Triclinic Zr4Pt2NiPd from first principles

Zr4Pt2NiPd was built from Zr2PtPd (Pmn21; itself a constructed crystal) by replacing 50% of the Pd by Ni in an ordered pattern, then rearranging the Ni and Pd atoms into a pattern of space group P1.

How was it computed?
r2SCAN: meta-GGA DFT (our DFT code), gave the structure
HSE06: hybrid DFT (our DFT code), at the r2SCAN geometry

Computing times, on virtual CPUs of a shared AMD EPYC server
Method | k-points | One run
r2SCAN (our DFT code) | 5×4×4 | 2.7 min on 6 CPUs
r2SCAN (VASP) | 5×4×4 | not given
r2SCAN+rVV10 (our DFT code) | 5×4×4 | 2.5 min on 4 CPUs
HSE06 (our DFT code) | 5×4×4 | 3.2 min on 16 CPUs
One run is the wall time to compute the 24-atom cell from scratch, at fixed geometry with those k-points, plus any analysis of its bands, orbitals and charges, which differs between methods.

The properties listed below are for a state with no moment on Ni. HSE06 tends to make a metal's bands too wide and its moments too large, so a GGA is often nearer to measurement. The density of states is a broadened average over interpolated bands, and can be 20% or more from the value at the Fermi level itself. The k-mesh alone can make changes of about 3% in the density of states, so its trend here is hardly resolved.

Where are the atoms?
The crystal is triclinic (P1). Its primitive cell in POSCAR format:
Zr4Pt2NiPd
1.0
4.3213 5.3875 0.0109
-4.3164 0.0036 -6.3672
-4.3112 5.3718 6.3779
Zr Ni Pd Pt
12 3 3 6
Direct
0.0253 0.0398 0.9657
0.3482 0.7186 0.642
0.6853 0.3844 0.3086
0.8032 0.6255 0.693
0.142 0.2902 0.3549
0.4773 0.9439 0.0151
0.6994 0.6428 0.0702
0.0558 0.3058 0.7338
0.3797 0.9746 0.407
0.4837 0.2155 0.7852
0.8175 0.8692 0.4472
0.1763 0.5449 0.1146
0.4302 0.5686 0.8625
0.1261 0.964 0.6631
0.4593 0.6264 0.3334
0.7658 0.2354 0.5335
0.1008 0.9001 0.1981
0.8007 0.3007 0.9988
0.3906 0.2976 0.0961
0.7278 0.9702 0.7526
0.0623 0.6386 0.4254
0.0854 0.6818 0.8956
0.4225 0.3672 0.5641
0.7552 0.0271 0.2271

What does the calculation predict?
Method | Formation energy (eV/atom) | Volume per atom (Å³) | Density of states within 0.4 eV of E_F (states/eV per atom)
r2SCAN | −0.887 | 18.49 | 0.75
HSE06 | n/a | n/a | 0.60

It has no band gap in r2SCAN. It has none in HSE06 either. The force field EAM has no result, as it relaxes the crystal to another structure.

What is known of its stability?
At 0 K, the machine-learned potential PET-OMat-S finds no imaginary vibration in a supercell of 48 atoms.